Relaxed point defects in LiAlSi2As4 (I-4)

Each is one defect in a periodic cell, named by the atoms that it adds and removes. Nearby atoms may have rearranged, and its site needn't be the most stable one. Unless it was free, the lattice is the bulk crystal's, which may come from another functional.

One As vacancy (Al6As23Li6Si12, charge +3), relaxed in r2SCAN:
47
Lattice="2.8183 -8.455 -5.4376 2.8183 8.455 -5.4376 8.455 -2.8183 5.4376" pbc="T T T"
Al 5.623 -2.847 -8.337
Si 8.761 -0.442 -7.771
Al 5.202 3.167 -7.749
As 4.143 -4.244 -6.909
As 6.958 -1.394 -6.798
As 4.215 1.206 -6.821
Si 5.845 -5.335 -5.871
Si 5.645 0.007 -5.399
Li 8.34 -2.97 -5.343
Si 11.317 -0.038 -5.347
Li 3.061 -8.224 -5.126
As 12.607 -4.169 -4.186
As 4.266 -1.419 -4.158
As 4.346 4.184 -4.191
As 9.922 -1.464 -4.11
As 7.025 1.406 -4.138
As 6.733 -4.466 -3.99
Al 8.502 -5.749 -2.76
Si 11.217 -2.894 -2.759
Si 5.567 -2.775 -2.76
Al 2.772 0.009 -2.792
Si 5.713 2.835 -2.799
Al 8.482 -0.01 -2.721
As 4.259 1.49 -1.455
As 9.815 -4.196 -1.366
As 7.002 -1.494 -1.382
As 9.903 1.509 -1.351
As 7.08 -7.181 -1.27
As 4.257 -4.109 -1.291
As 1.406 -1.387 -1.259
As 7.025 4.164 -1.339
As 9.988 -9.767 -1.241
Si 8.408 -2.831 -0.053
Li 5.629 0.043 -0.061
Li 11.283 -0.041 -0.065
Si 8.468 2.821 -0.054
Li 5.651 -5.648 -0.03
Li 11.257 -5.636 -0.04
Si 2.832 -2.774 0.014
As 9.77 -1.414 1.242
As 7.092 -4.217 1.322
As 4.219 -1.38 1.343
As 7.144 1.38 1.255
As 9.749 -6.929 1.359
Si 8.441 -0.044 2.623
Si 8.421 -5.524 2.763
Al 5.73 -2.814 2.803

One As vacancy (Al6As23Li6Si12, charge -3), loosely relaxed in r2SCAN:
47
Lattice="2.8183 -8.455 -5.4376 2.8183 8.455 -5.4376 8.455 -2.8183 5.4376" pbc="T T T"
Al 5.665 -2.934 -8.077
As 4.438 1.338 -6.965
As 4.1 -4.269 -6.719
As 7.134 -1.471 -6.712
Si 5.715 -0.054 -5.509
Li 2.953 2.746 -5.535
Si 5.651 5.639 -5.412
Li 8.36 -3.093 -5.33
Si 4.86 -5.906 -5.039
Li 3.366 -8.07 -4.946
As 7.089 1.398 -4.221
As 6.624 -4.463 -4.119
As 12.729 -4.224 -4.129
As 9.962 -1.502 -4.145
As 4.293 -1.357 -4.115
As 4.372 4.168 -4.096
Al 3.058 -5.545 -3.116
Si 5.46 -8.441 -2.879
Al 8.343 -5.662 -2.771
Si 11.357 -2.84 -2.757
Al 8.499 -0.022 -2.779
Si 5.613 -2.82 -2.745
Si 5.691 2.685 -2.742
Al 2.907 0.107 -2.641
As 7.005 -7.229 -1.421
As 4.203 -4.13 -1.385
As 9.817 -4.111 -1.406
As 7.023 -1.453 -1.362
As 7.087 4.098 -1.362
As 1.417 -1.391 -1.261
As 9.912 1.477 -1.338
As 4.1 1.741 -1.298
As 9.986 -9.805 -1.227
Li 5.722 -5.6 -0.121
Li 5.49 0.073 -0.144
Si 8.439 -8.459 -0.025
Li 11.174 -5.558 0.006
Si 8.46 -2.754 -0.012
Si 8.505 2.81 0.001
As 9.688 -6.989 1.345
As 7.127 -4.186 1.337
As 9.804 -1.352 1.339
As 7.082 1.409 1.274
As 4.179 -1.415 1.369
Si 8.424 0.065 2.728
Si 8.45 -5.565 2.755
Al 5.669 -2.787 2.775

One As vacancy (Al6As23Li6Si12, charge +1), loosely relaxed in r2SCAN:
47
Lattice="2.8183 -8.455 -5.4376 2.8183 8.455 -5.4376 8.455 -2.8183 5.4376" pbc="T T T"
Al 5.628 -2.875 -8.148
Al 5.333 3.073 -7.99
As 4.197 -4.385 -6.767
As 7.037 -1.294 -6.827
As 4.218 1.28 -6.829
Li 2.835 2.801 -5.455
Li 8.453 2.767 -5.465
Si 5.501 -5.829 -5.385
Li 8.416 -2.867 -5.446
Si 5.644 0.004 -5.43
Si 5.633 5.628 -5.429
Li 3.289 -8.092 -5.026
As 6.845 -4.323 -4.152
As 12.688 -4.165 -4.135
As 4.283 -1.432 -4.145
As 9.924 -1.412 -4.142
As 6.949 1.424 -4.082
As 4.314 4.196 -4.097
Si 5.653 -8.492 -2.807
Al 8.467 -5.643 -2.788
Si 5.625 -2.824 -2.777
Si 11.249 -2.844 -2.786
Al 2.817 -0.014 -2.73
Al 8.457 0.002 -2.73
Si 5.618 2.808 -2.688
Al 8.493 5.623 -2.666
As 7.029 -7.135 -1.429
As 4.245 -4.153 -1.352
As 9.862 -4.155 -1.384
As 7.035 -1.514 -1.377
As 9.958 -9.819 -1.251
As 1.389 -1.439 -1.266
As 4.215 1.448 -1.315
As 9.901 1.488 -1.346
As 7.044 4.132 -1.312
Li 11.292 -5.633 -0.092
Si 8.438 -8.471 -0.046
Si 8.45 -2.826 -0.034
Li 5.674 -0.008 -0.035
Si 8.51 2.828 -0.008
As 9.722 -6.932 1.25
As 7.096 -4.229 1.306
As 4.2 -1.425 1.313
As 9.785 -1.422 1.308
As 7.165 1.404 1.3
Si 8.42 -5.56 2.747
Si 8.455 -0.029 2.699

One As vacancy (Al6As23Li6Si12, charge -1), relaxed in r2SCAN:
47
Lattice="2.8183 -8.455 -5.4376 2.8183 8.455 -5.4376 8.455 -2.8183 5.4376" pbc="T T T"
Si 8.26 -0.012 -8.276
Al 5.654 -2.769 -8.193
As 4.456 1.357 -7.012
As 4.122 -4.161 -6.881
As 7.099 -1.43 -6.694
Li 2.927 2.707 -5.564
Si 5.647 -0.027 -5.473
Li 8.469 2.735 -5.43
Si 5.684 5.534 -5.446
Si 5.125 -5.548 -5.254
Li 8.446 -2.937 -5.345
Li 3.382 -8.112 -5.036
As 12.678 -4.127 -4.201
As 6.805 -4.286 -4.108
As 4.262 -1.372 -4.082
As 9.948 -1.41 -4.13
As 4.274 4.172 -4.11
As 6.871 1.421 -4.024
Al 3.176 -5.692 -3.146
Si 11.315 -2.791 -2.781
Al 8.375 -5.656 -2.739
Si 5.643 -2.775 -2.721
Al 2.779 0.024 -2.659
Al 8.452 0.007 -2.73
Al 8.506 5.592 -2.679
Si 5.495 2.795 -2.607
As 7.006 -7.24 -1.412
As 4.299 -4.217 -1.433
As 9.839 -4.095 -1.405
As 10.012 -9.826 -1.263
As 7.015 -1.441 -1.31
As 9.907 1.461 -1.337
As 7.043 4.11 -1.312
As 1.412 -1.513 -1.248
As 3.957 1.563 -1.116
Si 8.477 -8.474 -0.047
Li 11.205 -5.547 -0.03
Si 8.448 -2.797 -0.012
Li 5.52 0.023 -0.001
Si 8.501 2.817 -0.011
As 9.818 -7.057 1.286
As 7.165 -4.276 1.328
As 9.793 -1.385 1.321
As 7.1 1.426 1.284
As 4.154 -1.493 1.371
Si 8.506 -5.659 2.738
Si 8.427 0.045 2.684

One As vacancy (Al6As23Li6Si12, charge +2, atomic moments summing to 0.4 μB), loosely relaxed in r2SCAN:
47
Lattice="2.8183 -8.455 -5.4376 2.8183 8.455 -5.4376 8.455 -2.8183 5.4376" pbc="T T T"
Al 5.635 -2.839 -8.238
Si 8.582 -0.234 -8.016
Al 5.27 3.106 -7.869
As 4.148 -4.289 -6.875
As 7.014 -1.393 -6.754
As 4.211 1.239 -6.806
Si 5.656 -5.554 -5.671
Li 2.837 2.8 -5.469
Li 8.418 -2.931 -5.371
Si 5.646 -0.009 -5.414
Si 11.287 -0.034 -5.417
Li 3.195 -8.147 -5.08
As 12.656 -4.152 -4.16
As 4.266 -1.43 -4.153
As 6.81 -4.368 -4.071
As 9.929 -1.434 -4.112
As 6.985 1.408 -4.108
As 4.332 4.201 -4.137
Al 8.474 -5.706 -2.771
Si 11.234 -2.868 -2.766
Si 5.585 -2.799 -2.766
Al 2.788 -0.003 -2.769
Si 5.672 2.83 -2.751
Al 8.47 -0.002 -2.716
Al 8.523 5.627 -2.656
As 9.829 -4.176 -1.378
As 7.012 -1.508 -1.376
As 4.232 1.477 -1.403
As 9.976 -9.798 -1.251
As 7.053 -7.168 -1.346
As 4.251 -4.14 -1.315
As 1.403 -1.418 -1.266
As 9.905 1.501 -1.342
As 7.042 4.146 -1.327
Li 11.262 -5.632 -0.064
Li 5.634 0.022 -0.058
Li 5.65 -5.674 -0.027
Si 2.831 -2.798 0.014
Si 8.424 -2.832 -0.042
Si 8.496 2.83 -0.025
As 9.741 -6.943 1.304
As 7.096 -4.231 1.316
As 4.224 -1.41 1.328
As 9.773 -1.416 1.27
As 7.141 1.395 1.262
Si 8.431 -0.035 2.644
Si 8.427 -5.547 2.753

One As vacancy (Al6As23Li6Si12, charge -2, atomic moments summing to 0.4 μB), relaxed in r2SCAN:
47
Lattice="2.8183 -8.455 -5.4376 2.8183 8.455 -5.4376 8.455 -2.8183 5.4376" pbc="T T T"
Si 8.277 -0.007 -8.316
Al 5.657 -2.841 -8.136
As 4.435 1.355 -6.988
As 4.124 -4.227 -6.803
As 7.12 -1.444 -6.709
Si 5.681 -0.033 -5.502
Li 2.931 2.729 -5.549
Si 5.671 5.584 -5.422
Li 8.399 -3.01 -5.331
Si 5.023 -5.753 -5.177
Li 3.417 -8.061 -4.955
As 12.709 -4.164 -4.167
As 6.717 -4.376 -4.115
As 9.952 -1.452 -4.141
As 4.284 -1.365 -4.108
As 6.971 1.417 -4.126
As 4.314 4.17 -4.101
Al 3.087 -5.599 -3.133
Al 8.36 -5.658 -2.752
Si 11.333 -2.812 -2.772
Al 8.472 -0.002 -2.762
Si 5.624 -2.8 -2.736
Al 2.834 0.049 -2.658
Si 5.585 2.747 -2.666
Al 8.5 5.627 -2.662
As 6.999 -7.236 -1.424
As 4.243 -4.175 -1.411
As 9.833 -4.107 -1.405
As 7.022 -1.449 -1.346
As 9.901 1.473 -1.337
As 7.064 4.105 -1.327
As 9.999 -9.812 -1.234
As 1.41 -1.454 -1.245
As 4.034 1.616 -1.202
Li 5.682 -5.659 -0.06
Li 5.521 0.03 -0.057
Si 8.453 -8.458 -0.036
Li 11.2 -5.56 -0.02
Si 8.454 -2.779 -0.016
Si 8.503 2.815 0.005
As 9.741 -7.005 1.312
As 7.14 -4.227 1.332
As 9.797 -1.373 1.329
As 7.093 1.415 1.287
As 4.176 -1.467 1.378
Si 8.468 -5.605 2.749
Si 8.426 0.048 2.708

One Li vacancy (Al6As24Li5Si12, charge -1), loosely relaxed in r2SCAN:
47
Lattice="2.8183 -8.455 -5.4376 2.8183 8.455 -5.4376 8.455 -2.8183 5.4376" pbc="T T T"
Al 5.625 -2.78 -8.208
As 4.223 -4.295 -6.801
As 7.049 -1.327 -6.768
As 4.212 1.329 -6.778
Si 5.598 -5.653 -5.445
Li 8.439 -2.836 -5.438
Si 5.617 -0.003 -5.438
Li 2.819 2.815 -5.437
As 4.225 -7.172 -4.236
As 12.692 -4.106 -4.223
As 6.937 -4.242 -4.099
As 4.283 -1.42 -4.087
As 9.939 -1.426 -4.108
As 6.961 1.415 -4.104
As 4.316 4.218 -4.104
Si 5.614 -8.446 -2.753
Al 2.836 -5.684 -2.778
Si 11.295 -2.838 -2.754
Al 8.459 -5.644 -2.724
Si 5.628 -2.822 -2.723
Al 2.778 -0.021 -2.667
Al 8.461 -0.001 -2.721
Si 5.641 2.821 -2.716
As 4.223 -4.151 -1.355
As 7.045 -7.142 -1.349
As 9.884 -4.151 -1.344
As 7.039 -1.499 -1.329
As 4.233 1.498 -1.33
As 9.879 1.492 -1.335
As 7.053 4.139 -1.322
As 9.991 -9.853 -1.209
As 1.302 -1.418 -1.198
Si 8.468 -8.482 -0.019
Li 11.27 -5.652 -0.006
Li 5.642 -5.636 -0.012
Si 2.813 -2.806 -0.006
Si 8.467 -2.824 0.002
Li 5.636 0.005 0.005
Si 8.494 2.837 0.016
As 9.778 -7.043 1.337
As 7.137 -4.245 1.341
As 9.789 -1.401 1.346
As 7.145 1.409 1.334
As 4.168 -1.415 1.363
Si 8.485 -5.622 2.748
Si 8.437 -0.017 2.741
Al 5.692 -2.803 2.771

One Al vacancy (Al5As24Li6Si12, charge -3), relaxed in r2SCAN:
47
Lattice="2.8183 -8.455 -5.4376 2.8183 8.455 -5.4376 8.455 -2.8183 5.4376" pbc="T T T"
Li 5.672 0.072 -10.768
Al 5.656 -2.838 -8.173
As 4.347 1.367 -6.939
As 7.071 -1.336 -6.79
As 4.255 -4.324 -6.739
Li 2.886 2.767 -5.55
Si 5.561 -0.003 -5.519
Si 5.638 -5.718 -5.376
Li 8.453 -2.818 -5.44
Li 2.775 -2.905 -5.323
As 6.965 1.392 -4.17
As 4.343 4.225 -4.156
As 6.968 -4.203 -4.091
As 12.566 -4.233 -4.085
As 9.969 -1.452 -4.101
As 4.355 -1.442 -4.088
As 4.263 -6.922 -3.954
Si 5.597 -8.416 -2.798
Al 8.478 0.004 -2.76
Si 5.664 2.807 -2.772
Al 8.407 -5.651 -2.685
Al 2.834 -0.026 -2.726
Si 5.609 -2.859 -2.63
Si 11.299 -2.808 -2.62
As 4.097 -4.202 -1.506
As 4.263 1.501 -1.363
As 9.876 1.518 -1.359
As 9.86 -9.75 -1.282
As 7.005 -7.159 -1.32
As 9.867 -4.199 -1.298
As 1.367 -1.452 -1.31
As 7.079 -1.469 -1.346
As 7.04 4.148 -1.342
Li 5.566 -5.561 -0.101
Si 2.894 -2.823 -0.089
Si 8.455 -2.821 -0.002
Li 5.641 -0.01 -0.01
Si 8.447 2.797 -0.004
Si 8.469 -8.361 0.079
As 7.087 -4.208 1.329
As 4.139 -1.4 1.337
As 9.801 -1.385 1.325
As 7.117 1.392 1.363
As 9.815 -7.144 1.532
Si 8.483 -5.631 2.647
Al 5.64 -2.773 2.724
Si 8.469 -0.005 2.753

One Al vacancy (Al5As24Li6Si12, charge -2, atomic moments summing to 0.5 μB), relaxed in r2SCAN:
47
Lattice="2.8183 -8.455 -5.4376 2.8183 8.455 -5.4376 8.455 -2.8183 5.4376" pbc="T T T"
Li 5.675 0.086 -10.714
Al 5.654 -2.837 -8.168
As 4.289 1.374 -6.923
As 7.072 -1.331 -6.795
As 4.269 -4.343 -6.746
Si 5.585 0.023 -5.54
Li 2.868 2.777 -5.516
Si 5.661 -5.725 -5.395
Li 2.835 -2.893 -5.372
Li 8.455 -2.807 -5.442
Si 11.301 0.052 -5.351
As 6.971 1.407 -4.175
As 6.982 -4.211 -4.101
As 12.563 -4.238 -4.077
As 9.97 -1.455 -4.086
As 4.354 -1.427 -4.121
As 4.337 4.229 -4.149
As 4.312 -6.902 -3.914
Si 5.625 -8.44 -2.789
Al 8.466 0 -2.762
Si 5.662 2.81 -2.773
Al 8.411 -5.667 -2.689
Si 5.62 -2.853 -2.669
Al 2.838 -0.018 -2.744
Si 11.285 -2.833 -2.621
As 4.034 -4.18 -1.559
As 4.273 1.489 -1.374
As 9.881 -9.772 -1.274
As 7.018 -7.167 -1.302
As 9.854 -4.217 -1.289
As 7.063 -1.483 -1.346
As 1.37 -1.419 -1.301
As 9.863 1.499 -1.338
As 7.033 4.141 -1.333
Li 5.548 -5.568 -0.144
Si 2.869 -2.8 -0.065
Si 8.449 -2.833 -0.002
Li 5.648 -0.007 -0.015
Si 8.439 2.797 0.008
As 7.074 -4.227 1.315
As 4.167 -1.406 1.335
As 9.786 -1.395 1.321
As 7.118 1.381 1.366
As 9.821 -7.058 1.494
Si 8.449 -5.61 2.71
Al 5.641 -2.793 2.74
Si 8.47 -0.012 2.752

One Si vacancy (Al6As24Li6Si11, charge -4), loosely relaxed in r2SCAN:
47
Lattice="2.8183 -8.455 -5.4376 2.8183 8.455 -5.4376 8.455 -2.8183 5.4376" pbc="T T T"
Al 5.748 -2.902 -8.258
Si 8.447 -0.033 -8.141
Al 5.599 2.814 -8.047
As 4.214 -4.28 -6.78
As 7.082 -1.404 -6.774
As 4.245 1.275 -6.646
Si 5.583 -5.773 -5.506
Li 8.564 -2.948 -5.514
Li 14.076 -2.806 -5.433
Si 5.795 -0.034 -5.354
Si 11.271 -0.012 -5.442
Si 5.505 5.677 -5.381
Li 8.342 2.732 -5.33
Li 2.919 2.923 -5.337
As 6.892 -4.262 -4.158
As 9.978 -1.464 -4.089
As 4.306 -1.435 -4.11
As 4.241 -7.05 -4.009
As 12.657 -4.242 -4.043
As 4.501 4.194 -3.986
As 6.834 1.405 -3.927
Al 8.441 -5.645 -2.793
Al 8.432 0.034 -2.826
Si 5.61 -2.853 -2.72
Si 11.347 -2.827 -2.694
Al 2.868 0.082 -2.674
Si 11.241 2.822 -2.691
Al 8.376 5.602 -2.634
As 4.216 1.656 -1.482
As 7.037 3.99 -1.493
As 9.884 -9.752 -1.37
As 9.855 -4.148 -1.363
As 7.04 -1.488 -1.361
As 1.394 -1.428 -1.402
As 7.032 -7.097 -1.324
As 4.19 -4.104 -1.264
As 9.887 1.45 -1.318
Li 5.551 0.108 -0.14
Si 8.482 2.945 -0.082
Li 11.248 -5.639 -0.006
Si 8.425 -2.822 -0.018
As 7.105 -4.23 1.338
As 4.17 -1.352 1.306
As 9.769 -1.383 1.293
As 7.157 1.438 1.251
As 9.772 -7.044 1.364
Si 8.464 0.049 2.683

One Si vacancy (Al6As24Li6Si11, charge -3, atomic moments summing to 0.5 μB), loosely relaxed in r2SCAN:
47
Lattice="2.8183 -8.455 -5.4376 2.8183 8.455 -5.4376 8.455 -2.8183 5.4376" pbc="T T T"
Al 5.695 -2.871 -8.203
Si 8.45 -0.031 -8.131
Al 5.613 2.806 -8.064
As 4.197 -4.276 -6.756
As 7.095 -1.409 -6.755
As 4.263 1.256 -6.675
Si 5.587 -5.756 -5.494
Li 8.568 -2.971 -5.513
Si 5.786 -0.034 -5.354
Si 11.27 -0.014 -5.436
Li 2.852 2.806 -5.404
Li 8.381 2.752 -5.353
Si 5.561 5.669 -5.39
As 6.893 -4.259 -4.146
As 12.652 -4.224 -4.055
As 9.967 -1.465 -4.091
As 4.308 -1.424 -4.093
As 4.345 4.193 -4.088
As 4.258 -7.059 -4.02
As 6.876 1.427 -3.965
Al 8.441 -5.641 -2.781
Al 8.433 0.028 -2.795
Si 5.622 -2.838 -2.717
Si 11.332 -2.827 -2.698
Al 2.872 0.079 -2.654
Si 11.26 2.819 -2.693
Al 8.419 5.608 -2.631
As 4.226 1.717 -1.523
As 7.052 3.979 -1.532
As 9.894 -9.749 -1.356
As 9.858 -4.145 -1.358
As 1.4 -1.446 -1.37
As 7.04 -7.106 -1.324
As 4.214 -4.12 -1.275
As 7.037 -1.483 -1.343
As 9.882 1.48 -1.309
Li 5.538 0.123 -0.152
Si 8.467 2.945 -0.061
Li 11.266 -11.259 0.004
Li 11.241 -5.62 0.015
Si 8.43 -2.825 -0.014
As 7.12 -4.232 1.342
As 4.176 -1.361 1.323
As 9.753 -1.401 1.325
As 7.147 1.436 1.259
As 9.779 -7.049 1.364
Si 8.458 0.053 2.695

One interstitial As atom (Al6As25Li6Si12, charge +1), loosely relaxed in r2SCAN:
49
Lattice="2.8183 -8.455 -5.4376 2.8183 8.455 -5.4376 8.455 -2.8183 5.4376" pbc="T T T"
As 5.357 1.541 -9.197
Al 5.668 -2.89 -8.128
Si 8.597 -0.121 -8.051
As 4.367 1.215 -6.888
As 4.237 -4.373 -6.745
As 7.126 -1.419 -6.741
Li 2.954 2.829 -5.576
Si 5.717 -5.69 -5.484
Li 2.88 -2.814 -5.47
Si 5.765 -0.041 -5.425
Li 8.488 -2.89 -5.348
As 4.742 -7.608 -4.454
As 12.561 -4.355 -4.051
As 6.947 -4.28 -4.058
As 4.351 -1.407 -4.145
As 10.015 -1.426 -4.104
As 7.055 1.438 -4.136
As 4.356 4.224 -4.134
Al 2.87 0.031 -2.777
Si 5.713 2.835 -2.763
Al 8.465 -5.693 -2.712
Si 11.235 -2.906 -2.713
Si 5.693 -2.761 -2.744
Al 8.536 0.022 -2.749
Al 2.574 -4.906 -2.58
Al 8.486 5.651 -2.64
As 1.444 -1.459 -1.403
As 7.11 -1.452 -1.381
As 4.328 1.495 -1.408
As 9.964 -9.754 -1.323
As 7.071 -7.149 -1.282
As 9.853 -4.189 -1.313
As 9.906 1.523 -1.327
As 7.059 4.134 -1.306
As 4.335 -4.01 -1.246
Li 5.644 -0.041 -0.056
Li 11.149 5.414 -0.07
Si 8.518 -8.442 0.021
Li 5.687 -5.619 -0.026
Si 8.467 -2.795 -0.015
Si 8.417 2.745 0.014
Si 2.848 -2.727 0.05
As 9.862 -1.375 1.246
As 9.58 -6.718 1.276
As 7.052 -4.114 1.328
As 7.098 1.326 1.328
As 4.258 -1.415 1.396
Si 8.325 -5.476 2.726
Si 8.512 -0.018 2.662

One interstitial As atom (Al6As25Li6Si12, charge +3), loosely relaxed in r2SCAN:
49
Lattice="2.8183 -8.455 -5.4376 2.8183 8.455 -5.4376 8.455 -2.8183 5.4376" pbc="T T T"
Al 5.611 -2.691 -8.031
As 4.241 -4.286 -6.699
As 7.096 -1.244 -6.718
As 4.243 1.405 -6.735
Li 2.855 -8.407 -5.455
Si 5.66 -5.612 -5.384
Li 2.855 -2.737 -5.414
Li 8.476 -2.743 -5.398
Si 5.673 0.076 -5.425
As 4.332 -7.054 -4.102
As 7.004 -4.173 -4.105
As 12.665 -4.165 -4.117
As 4.372 -1.373 -4.117
As 9.997 -1.378 -4.055
As 7.014 1.533 -4.127
As 4.418 4.371 -3.988
Al 8.361 -0.011 -2.811
Si 5.653 -8.418 -2.711
Al 2.866 -5.621 -2.733
Al 8.449 -5.588 -2.706
Si 5.668 -2.797 -2.743
Si 11.375 -2.793 -2.737
Al 2.971 0.003 -2.678
Si 5.68 2.786 -2.654
As 4.286 -4.13 -1.359
As 9.945 -4.114 -1.355
As 9.812 1.629 -1.38
As 9.854 -9.768 -1.28
As 7.05 -7.092 -1.328
As 1.434 -1.422 -1.336
As 7.021 -1.447 -1.311
As 4.279 1.519 -1.268
As 7.029 4.231 -1.334
Li 10.272 -0.972 -1.116
Si 2.88 -2.767 -0.103
Si 8.465 -2.829 -0.087
Si 8.455 -8.4 0.013
Li 5.725 -5.541 -0.01
Li 5.63 -0.009 0.077
Si 8.389 2.925 0.071
As 10.572 0.895 0.9
As 9.859 -7.021 1.301
As 7.211 -4.171 1.377
As 4.115 -1.427 1.365
As 7.107 1.44 1.357
As 9.724 -1.421 1.477
Si 8.615 -5.594 2.664
Al 5.66 -2.774 2.726
Si 8.379 0.093 2.835

One interstitial As atom (Al6As25Li6Si12, charge -1), loosely relaxed in r2SCAN:
49
Lattice="2.8183 -8.455 -5.4376 2.8183 8.455 -5.4376 8.455 -2.8183 5.4376" pbc="T T T"
Al 5.517 -2.88 -8.387
Si 8.456 -0.095 -8.175
As 6.991 -1.41 -6.864
As 4.267 -4.358 -6.822
As 4.208 1.527 -6.539
Si 5.677 -0.013 -5.495
Si 5.617 -5.701 -5.446
Li 8.356 -2.835 -5.444
Si 11.279 -0.069 -5.427
Li 8.454 2.804 -5.413
Li 2.788 2.946 -5.089
As 4.278 -7.201 -4.167
As 4.328 -1.428 -4.182
As 6.946 -4.279 -4.081
As 9.884 -1.448 -4.11
As 6.984 1.404 -4.093
As 4.508 4.227 -4
As 12.348 -3.895 -3.63
Al 2.821 -5.701 -2.778
Si 5.614 -2.831 -2.753
Al 8.383 -0.05 -2.775
Al 2.869 0.003 -2.803
Si 5.734 2.774 -2.649
Al 8.452 5.54 -2.603
Al 8.336 -5.639 -2.549
Si 11.076 -2.526 -2.386
As 10.37 0.998 -1.805
As 4.279 -4.212 -1.39
As 1.543 -1.538 -1.432
As 4.244 1.459 -1.35
As 6.958 -7.227 -1.253
As 6.955 -1.478 -1.32
As 9.889 -9.898 -1.239
As 9.73 -4.053 -1.181
As 7.006 4.112 -1.201
Li 11.379 -5.553 -0.245
Si 2.928 -2.859 -0.025
Li 5.643 0.056 0.043
As 10.322 2.546 -0.016
Li 11.152 5.242 0.013
Si 8.294 -2.798 0.108
Si 8.222 3.103 0.534
As 9.993 -7.075 1.073
As 7.097 -4.313 1.423
As 4.246 -1.448 1.356
As 9.681 -1.394 1.368
As 6.997 1.412 1.556
Si 8.675 -5.736 2.526
Si 8.4 -0.042 2.817

One interstitial As atom (Al6As25Li6Si12, charge -3), loosely relaxed in r2SCAN:
49
Lattice="2.8183 -8.455 -5.4376 2.8183 8.455 -5.4376 8.455 -2.8183 5.4376" pbc="T T T"
Al 5.569 -2.881 -8.213
Si 8.501 -0.083 -8.121
As 4.254 -4.429 -6.858
As 6.971 -1.355 -6.805
As 4.193 1.358 -6.805
Si 5.644 -5.72 -5.467
Li 8.374 -2.774 -5.376
Si 5.583 0.021 -5.448
Si 5.718 5.548 -5.406
Li 8.495 2.916 -5.161
As 4.349 -7.189 -4.122
As 12.459 -4.29 -4.119
As 6.886 -4.244 -4.069
As 4.321 -1.486 -4.12
As 9.982 -1.406 -4.091
As 6.9 1.426 -4.098
As 4.3 4.177 -4.121
As 9.447 -6.778 -3.451
Al 2.893 -5.719 -2.765
Si 5.645 -2.845 -2.719
Si 11.268 -2.826 -2.734
Al 8.55 0.123 -2.714
Si 5.567 2.774 -2.679
Al 8.564 5.446 -2.664
Al 3.017 -0.14 -2.595
Al 8.045 -5.385 -2.277
As 9.667 2.164 -2.029
As 9.947 -9.824 -1.425
As 7.089 -1.408 -1.395
As 4.304 -4.241 -1.323
As 9.838 -4.029 -1.276
As 1.529 -1.572 -1.312
As 6.917 4.145 -1.293
As 4.365 1.389 -1.187
As 6.857 -7.22 -1.061
Li 11.222 0.25 -0.285
Li 11.365 -5.619 -0.231
Li 11.23 5.5 -0.053
Si 8.541 -8.539 -0.046
Si 8.663 -2.553 0.043
As 8.909 0.704 0.111
Li 5.95 0.071 0.25
Si 7.93 2.768 0.417
As 10.035 -7.122 1.138
As 7.409 -4.12 1.252
As 4.254 -1.481 1.374
As 10.178 -1.527 1.513
Si 8.461 0 2.429
Si 8.784 -5.642 2.476

One interstitial As atom (Al6As25Li6Si12, charge +2, atomic moments summing to 0.5 μB), loosely relaxed in r2SCAN:
49
Lattice="2.8183 -8.455 -5.4376 2.8183 8.455 -5.4376 8.455 -2.8183 5.4376" pbc="T T T"
Al 5.58 -2.764 -8.098
As 7.056 -1.268 -6.756
As 4.226 -4.284 -6.688
As 4.239 1.406 -6.735
Li 2.854 -8.398 -5.446
Si 5.661 -5.606 -5.393
Li 2.845 -2.746 -5.408
Li 8.449 -2.72 -5.403
Si 5.657 0.06 -5.437
As 4.34 -7.043 -4.095
As 7.012 -4.178 -4.103
As 12.654 -4.149 -4.103
As 4.362 -1.379 -4.109
As 9.983 -1.374 -4.052
As 6.993 1.51 -4.131
As 4.523 4.43 -3.946
Al 8.367 0.007 -2.807
Si 5.653 -8.43 -2.709
Al 2.862 -5.611 -2.728
Al 8.458 -5.598 -2.701
Si 5.678 -2.793 -2.742
Si 11.355 -2.789 -2.727
Al 2.932 0.001 -2.685
Si 5.698 2.809 -2.657
As 4.292 -4.117 -1.358
As 9.772 1.673 -1.422
As 9.861 -9.754 -1.28
As 7.046 -7.098 -1.322
As 9.924 -4.111 -1.331
As 1.44 -1.433 -1.313
As 7.032 -1.448 -1.308
As 4.267 1.531 -1.299
As 7.017 4.238 -1.297
Li 10.267 -0.968 -1.073
Si 2.928 -2.736 -0.071
Si 8.456 -8.401 0.022
Li 5.684 -5.582 -0.025
Si 8.429 -2.849 -0.034
Li 5.664 0.051 0.037
Si 8.411 2.932 0.074
As 10.745 0.819 0.76
As 9.842 -7.01 1.321
As 7.144 -4.229 1.375
As 4.189 -1.36 1.353
As 7.135 1.447 1.366
As 9.678 -1.487 1.492
Si 8.579 -5.584 2.681
Al 5.655 -2.777 2.744
Si 8.413 0.076 2.815

One interstitial Al atom (Al7As24Li6Si12, charge +3), loosely relaxed in r2SCAN:
49
Lattice="2.8183 -8.455 -5.4376 2.8183 8.455 -5.4376 8.455 -2.8183 5.4376" pbc="T T T"
Al 5.643 -2.815 -8.187
Si 8.274 -0.023 -8.157
Al 5.635 2.81 -8.164
As 4.209 1.356 -6.775
As 4.286 -4.26 -6.697
As 6.994 -1.344 -6.733
Li 8.444 -2.801 -5.467
Si 5.694 -5.633 -5.426
Li 2.833 -2.823 -5.419
Si 5.593 0.019 -5.436
Li 2.831 2.851 -5.434
Si 11.251 -0.01 -5.29
As 4.28 -7.038 -4.164
As 6.984 -4.182 -4.1
As 12.552 -4.241 -4.09
As 9.9 -1.461 -4.083
As 4.302 -1.416 -4.105
As 6.976 1.409 -4.14
As 4.336 4.243 -4.12
Al 8.45 -8.465 -2.924
Si 5.642 2.792 -2.773
Al 8.502 -5.427 -2.662
Si 5.641 -2.788 -2.734
Si 11.271 -2.8 -2.696
Al 2.838 -0.005 -2.727
Al 8.427 0.001 -2.728
Si 11.27 2.809 -2.722
Al 8.424 5.442 -2.725
As 9.835 -9.748 -1.36
As 7.063 -7.173 -1.381
As 4.271 -4.155 -1.377
As 1.385 -1.474 -1.356
As 4.243 1.507 -1.358
As 9.879 1.464 -1.353
As 7.042 -1.492 -1.328
As 6.967 4.106 -1.309
As 9.935 -4.091 -1.233
Si 2.782 -2.882 -0.136
Li 5.643 0.018 -0.119
Si 8.489 2.842 -0.094
Li 5.626 -5.624 -0.022
Si 8.455 -2.776 0.02
Li 11.239 5.574 0
As 9.803 -7.013 1.341
As 7.151 -4.266 1.295
As 9.817 -1.383 1.337
As 4.048 -1.475 1.402
As 7.225 1.485 1.465
Si 8.634 0.027 2.776
